Relaxed structures from a DFT study of CO2 adsorbed on Ni/Si-terminated NiSi(010) (axes b < a < c)

They can include metastable forms and reference structures, such as a clean host or a free molecule. Learned potentials proposed many of the starting structures, and made any amorphous part.

A slab (CNi40O2Si40), relaxed in rev-vdW-DF2 with the first 32 atoms held:
83
Lattice="11.2008 0 0 -5.6004 10.3126 0 0 0 22.5" pbc="T T F"
Ni 1.742 0.04 6
Ni 7.342 0.04 6
Si -0.473 0.931 6
Si 5.128 0.931 6
Ni 1.058 2.618 6
Ni 6.659 2.618 6
Si 3.273 3.509 6
Si 8.873 3.509 6
Ni 1.742 5.196 6
Ni 7.343 5.196 6
Si -0.473 6.087 6
Si 5.128 6.087 6
Ni 1.058 7.774 6
Ni 6.659 7.774 6
Si -2.328 8.666 6
Si 3.273 8.666 6
Si 2.328 1.647 7.682
Si 7.928 1.647 7.682
Ni -1.058 2.538 7.682
Ni 4.542 2.538 7.682
Si 0.473 4.225 7.682
Si 6.073 4.225 7.682
Ni -1.742 5.117 7.682
Ni 3.858 5.117 7.682
Si -3.273 6.803 7.682
Si 2.328 6.803 7.682
Ni -1.058 7.695 7.682
Ni 4.542 7.695 7.682
Si 0.473 9.382 7.682
Si 6.073 9.382 7.682
Ni -1.742 10.273 7.682
Ni 3.858 10.273 7.682
Ni 7.365 0.042 9.341
Si 8.846 3.503 9.34
Si -0.431 6.098 9.313
Ni 1.079 7.798 9.342
Si -2.354 8.689 9.315
Ni 1.74 0.054 9.352
Si -0.462 0.925 9.353
Si 5.136 0.952 9.356
Ni 1.07 2.623 9.392
Ni 6.652 2.632 9.378
Si 3.277 3.507 9.364
Ni 1.758 5.203 9.355
Ni 7.321 5.204 9.38
Si 5.116 6.105 9.361
Ni 6.636 7.788 9.355
Si 3.301 8.659 9.381
Ni -1.738 5.135 10.934
Ni -1.061 7.721 10.923
Si 7.959 1.61 11.028
Ni -1.065 2.521 11.007
Si 0.403 4.246 10.995
Ni 3.855 5.126 11.033
Si -3.234 6.848 10.991
Si 2.325 6.809 11.043
Si 6.076 9.347 11.05
Si 0.472 9.395 11.008
Ni -1.714 10.268 11.009
Si 2.358 1.622 11.061
Ni 4.503 2.554 11.088
Si 6.025 4.239 11.066
Ni 4.514 7.678 11.138
Ni 3.893 10.255 11.054
Ni 6.692 2.642 12.528
Ni 1.067 2.694 12.513
Ni 1.581 5.289 12.528
Ni 7.409 5.258 12.487
Ni 1.781 0.026 12.57
Ni 7.33 0.062 12.581
Si -0.33 0.916 12.641
Si 5.221 0.914 12.638
Si 8.807 3.499 12.611
Ni 1.001 7.814 12.553
Ni 6.72 7.789 12.581
Si 3.156 3.638 12.706
Si 5.233 6.04 12.733
Si -0.56 6.139 12.666
Si -2.322 8.591 12.692
Si 3.147 8.639 12.708
O 3.874 4.012 14.213
C 4.536 5.221 14.38
O 4.743 5.668 15.478

A slab (CNi40O2Si40), relaxed in rev-vdW-DF2 with the first 32 atoms held:
83
Lattice="11.2008 0 0 -5.6004 10.3126 0 0 0 22.5" pbc="T T F"
Ni 1.742 0.04 6
Ni 7.342 0.04 6
Si -0.473 0.931 6
Si 5.128 0.931 6
Ni 1.058 2.618 6
Ni 6.659 2.618 6
Si 3.273 3.509 6
Si 8.873 3.509 6
Ni 1.742 5.196 6
Ni 7.343 5.196 6
Si -0.473 6.087 6
Si 5.128 6.087 6
Ni 1.058 7.774 6
Ni 6.659 7.774 6
Si -2.328 8.666 6
Si 3.273 8.666 6
Si 2.328 1.647 7.682
Si 7.928 1.647 7.682
Ni -1.058 2.538 7.682
Ni 4.542 2.538 7.682
Si 0.473 4.225 7.682
Si 6.073 4.225 7.682
Ni -1.742 5.117 7.682
Ni 3.858 5.117 7.682
Si -3.273 6.803 7.682
Si 2.328 6.803 7.682
Ni -1.058 7.695 7.682
Ni 4.542 7.695 7.682
Si 0.473 9.382 7.682
Si 6.073 9.382 7.682
Ni -1.742 10.273 7.682
Ni 3.858 10.273 7.682
Ni 7.324 0.059 9.348
Si -0.449 0.96 9.319
Ni 6.641 2.623 9.339
Si 5.163 6.082 9.333
Ni 1.042 7.784 9.345
Si 3.23 8.677 9.31
Ni 1.766 0.051 9.36
Si 5.105 0.92 9.381
Ni 1.066 2.635 9.363
Si 3.265 3.501 9.352
Si 8.868 3.528 9.357
Ni 1.731 5.194 9.39
Ni 7.357 5.208 9.372
Si -0.475 6.083 9.362
Ni 6.681 7.789 9.38
Si -2.318 8.683 9.358
Ni 4.529 7.707 10.922
Ni 3.855 10.303 10.928
Si 7.921 1.663 11.014
Ni -1.091 2.538 11.019
Ni 4.52 2.518 11.044
Si 6.05 4.194 11.023
Ni 3.87 5.104 10.992
Si 2.386 6.824 10.991
Ni -1.061 7.705 11.025
Si 0.478 9.372 11.05
Si 6.018 9.426 10.981
Si 2.34 1.609 11.055
Si 0.434 4.215 11.067
Ni -1.712 5.137 11.089
Si -3.24 6.808 11.07
Ni -1.707 10.247 11.15
Ni 7.301 5.223 12.548
Ni 1.753 5.265 12.507
Ni 6.562 7.84 12.476
Ni 1.218 7.856 12.545
Ni 1.678 0.045 12.57
Ni 7.406 0.071 12.553
Ni 1.027 2.611 12.555
Ni 6.666 2.652 12.587
Si 3.145 3.487 12.638
Si 8.773 3.496 12.649
Si 5.178 6.074 12.606
Si -0.468 0.866 12.676
Si 5.264 0.912 12.695
Si -0.348 6.197 12.685
Si -2.463 8.603 12.727
Si 3.362 8.699 12.67
O -1.86 8.004 14.202
C -1.204 6.791 14.356
O -1.126 6.257 15.43

A slab (CNi40O2Si40), relaxed in rev-vdW-DF2 with the first 32 atoms held:
83
Lattice="11.2008 0 0 -5.6004 10.3126 0 0 0 22.5" pbc="T T F"
Ni 1.742 0.04 6
Ni 7.342 0.04 6
Si -0.473 0.931 6
Si 5.128 0.931 6
Ni 1.058 2.618 6
Ni 6.659 2.618 6
Si 3.273 3.509 6
Si 8.873 3.509 6
Ni 1.742 5.196 6
Ni 7.343 5.196 6
Si -0.473 6.087 6
Si 5.128 6.087 6
Ni 1.058 7.774 6
Ni 6.659 7.774 6
Si -2.328 8.666 6
Si 3.273 8.666 6
Si 2.328 1.647 7.682
Si 7.928 1.647 7.682
Ni -1.058 2.538 7.682
Ni 4.542 2.538 7.682
Si 0.473 4.225 7.682
Si 6.073 4.225 7.682
Ni -1.742 5.117 7.682
Ni 3.858 5.117 7.682
Si -3.273 6.803 7.682
Si 2.328 6.803 7.682
Ni -1.058 7.695 7.682
Ni 4.542 7.695 7.682
Si 0.473 9.382 7.682
Si 6.073 9.382 7.682
Ni -1.742 10.273 7.682
Ni 3.858 10.273 7.682
Si 5.149 0.957 9.316
Ni 1.038 2.624 9.34
Ni 6.667 2.628 9.346
Si 3.258 3.529 9.348
Si -0.447 6.086 9.341
Ni 6.643 7.785 9.329
Si -2.377 8.668 9.316
Si 3.276 8.684 9.346
Ni 1.721 0.049 9.367
Ni 7.363 0.049 9.361
Si -0.482 0.906 9.38
Si 8.868 3.515 9.351
Ni 1.753 5.213 9.368
Ni 7.337 5.21 9.39
Si 5.133 6.08 9.353
Ni 1.078 7.791 9.391
Ni -1.088 7.708 10.941
Ni -1.754 10.308 10.926
Si 7.952 1.608 11.043
Si 2.317 1.672 11.014
Ni -1.071 2.52 11.024
Ni 4.503 2.543 11.005
Si 0.447 4.208 11.023
Si 6.052 4.188 11.024
Ni -1.74 5.128 11.011
Ni 4.537 7.689 10.988
Si 0.403 9.429 10.983
Ni 3.888 5.138 11.081
Si 2.359 6.801 11.076
Si -3.268 6.861 11.053
Si 6.122 9.306 11.102
Ni 3.907 10.236 11.141
Ni 6.631 2.607 12.544
Ni 7.346 5.223 12.49
Ni 0.965 7.844 12.48
Ni 1.816 0.097 12.572
Ni 7.255 0.07 12.558
Ni 1.07 2.67 12.585
Si 8.76 3.47 12.627
Ni 1.713 5.221 12.559
Si -0.407 6.07 12.618
Si -0.325 0.927 12.66
Si 5.108 0.884 12.682
Si 3.194 3.493 12.67
Si 5.254 6.101 12.669
Si 3.106 8.646 12.688
Si -2.232 8.728 12.669
Ni 6.836 7.842 12.757
C 5.03 7.433 14.066
O 3.92 8.21 14.13
O 6.036 7.722 14.741

A slab (CNi40O2Si40), relaxed in rev-vdW-DF2 with the first 32 atoms held:
83
Lattice="11.2008 0 0 -5.6004 10.3126 0 0 0 22.5" pbc="T T F"
Ni 1.742 0.04 6
Ni 7.342 0.04 6
Si -0.473 0.931 6
Si 5.128 0.931 6
Ni 1.058 2.618 6
Ni 6.659 2.618 6
Si 3.273 3.509 6
Si 8.873 3.509 6
Ni 1.742 5.196 6
Ni 7.343 5.196 6
Si -0.473 6.087 6
Si 5.128 6.087 6
Ni 1.058 7.774 6
Ni 6.659 7.774 6
Si -2.328 8.666 6
Si 3.273 8.666 6
Si 2.328 1.647 7.682
Si 7.928 1.647 7.682
Ni -1.058 2.538 7.682
Ni 4.542 2.538 7.682
Si 0.473 4.225 7.682
Si 6.073 4.225 7.682
Ni -1.742 5.117 7.682
Ni 3.858 5.117 7.682
Si -3.273 6.803 7.682
Si 2.328 6.803 7.682
Ni -1.058 7.695 7.682
Ni 4.542 7.695 7.682
Si 0.473 9.382 7.682
Si 6.073 9.382 7.682
Ni -1.742 10.273 7.682
Ni 3.858 10.273 7.682
Ni 6.645 2.63 9.346
Si 8.852 3.517 9.342
Si -0.481 6.079 9.342
Ni 1.047 7.767 9.31
Ni 6.644 7.785 9.34
Si -2.356 8.681 9.334
Si 3.253 8.686 9.331
Ni 1.757 0.066 9.368
Ni 7.337 0.064 9.386
Si 5.128 0.927 9.356
Si -0.456 0.955 9.356
Ni 1.082 2.637 9.421
Si 3.279 3.522 9.356
Ni 1.745 5.195 9.373
Ni 7.334 5.203 9.359
Si 5.133 6.067 9.359
Ni 4.532 2.527 11.018
Ni -1.101 2.562 11.034
Si 0.4 4.273 11.032
Ni -1.769 5.131 11.034
Si -3.299 6.806 11.034
Si 2.34 6.81 11.011
Ni -1.102 7.68 10.968
Ni 4.531 7.701 10.964
Si 0.469 9.291 10.976
Si 6.057 9.38 11.017
Ni 3.881 10.293 11.015
Si 2.39 1.642 11.101
Si 7.913 1.69 11.063
Si 6.076 4.2 11.061
Ni 3.883 5.116 11.089
Ni -1.704 10.262 11.076
Ni 1.037 2.697 12.51
Ni 1.791 10.311 12.454
Ni 1.733 0.048 12.568
Si -0.367 0.927 12.621
Ni 1.653 5.3 12.559
Ni 7.311 5.257 12.599
Ni 1.067 7.797 12.572
Ni 6.649 7.833 12.58
Si 5.303 0.715 12.674
Ni 6.571 2.636 12.716
Si 8.721 3.498 12.656
Si 3.129 3.616 12.693
Si -0.483 6.124 12.704
Si 5.187 6.139 12.656
Si -2.4 8.61 12.67
Si 3.24 8.592 12.668
C 5.049 2.492 13.891
O 4.109 3.399 14.128
O 4.67 1.255 14.24

A slab (CNi40O2Si40), relaxed in rev-vdW-DF2 with the first 32 atoms held:
83
Lattice="11.2008 0 0 -5.6004 10.3126 0 0 0 22.5" pbc="T T F"
Ni 1.742 0.04 6
Ni 7.342 0.04 6
Si -0.473 0.931 6
Si 5.128 0.931 6
Ni 1.058 2.618 6
Ni 6.659 2.618 6
Si 3.273 3.509 6
Si 8.873 3.509 6
Ni 1.742 5.196 6
Ni 7.343 5.196 6
Si -0.473 6.087 6
Si 5.128 6.087 6
Ni 1.058 7.774 6
Ni 6.659 7.774 6
Si -2.328 8.666 6
Si 3.273 8.666 6
Si 2.328 1.647 7.682
Si 7.928 1.647 7.682
Ni -1.058 2.538 7.682
Ni 4.542 2.538 7.682
Si 0.473 4.225 7.682
Si 6.073 4.225 7.682
Ni -1.742 5.117 7.682
Ni 3.858 5.117 7.682
Si -3.273 6.803 7.682
Si 2.328 6.803 7.682
Ni -1.058 7.695 7.682
Ni 4.542 7.695 7.682
Si 0.473 9.382 7.682
Si 6.073 9.382 7.682
Ni -1.742 10.273 7.682
Ni 3.858 10.273 7.682
Ni 1.052 2.622 9.331
Si 3.258 3.532 9.333
Si 8.853 3.513 9.339
Si -0.453 6.084 9.337
Ni 1.056 7.788 9.346
Si -2.334 8.683 9.342
Si 3.254 8.674 9.345
Ni 1.741 0.046 9.372
Ni 7.336 0.046 9.368
Si -0.483 0.938 9.353
Si 5.137 0.915 9.361
Ni 6.652 2.628 9.35
Ni 1.745 5.216 9.368
Ni 7.352 5.213 9.355
Si 5.137 6.104 9.358
Ni 6.67 7.793 9.404
Si 2.355 1.649 11.015
Ni -1.096 2.54 11.01
Ni 4.538 2.561 10.967
Si 0.477 4.167 11.007
Si 6.072 4.234 11.026
Ni -1.72 5.11 11.02
Ni 3.88 5.139 11.035
Ni -1.065 7.678 10.979
Ni 4.502 7.712 11.029
Si 6.01 9.414 11.03
Ni 3.834 10.287 11.042
Si 7.906 1.647 11.055
Si -3.223 6.795 11.064
Si 2.301 6.827 11.079
Si 0.47 9.339 11.068
Ni -1.711 10.264 11.076
Ni 1.709 0.098 12.541
Ni 1.774 5.165 12.53
Ni 6.666 7.844 12.505
Ni 7.29 0.087 12.606
Ni 1.08 2.629 12.568
Ni 6.653 2.684 12.589
Ni 7.346 5.231 12.582
Si -0.321 5.973 12.591
Si 5.233 6.101 12.633
Si -0.425 0.936 12.679
Si 5.168 0.998 12.653
Si 3.237 3.44 12.669
Si 8.802 3.486 12.682
Si -2.396 8.691 12.684
Si 3.133 8.653 12.652
Ni 0.958 7.809 12.755
O -1.549 8.47 14.139
C -0.212 8.183 14.276
O 0.3 8.141 15.364
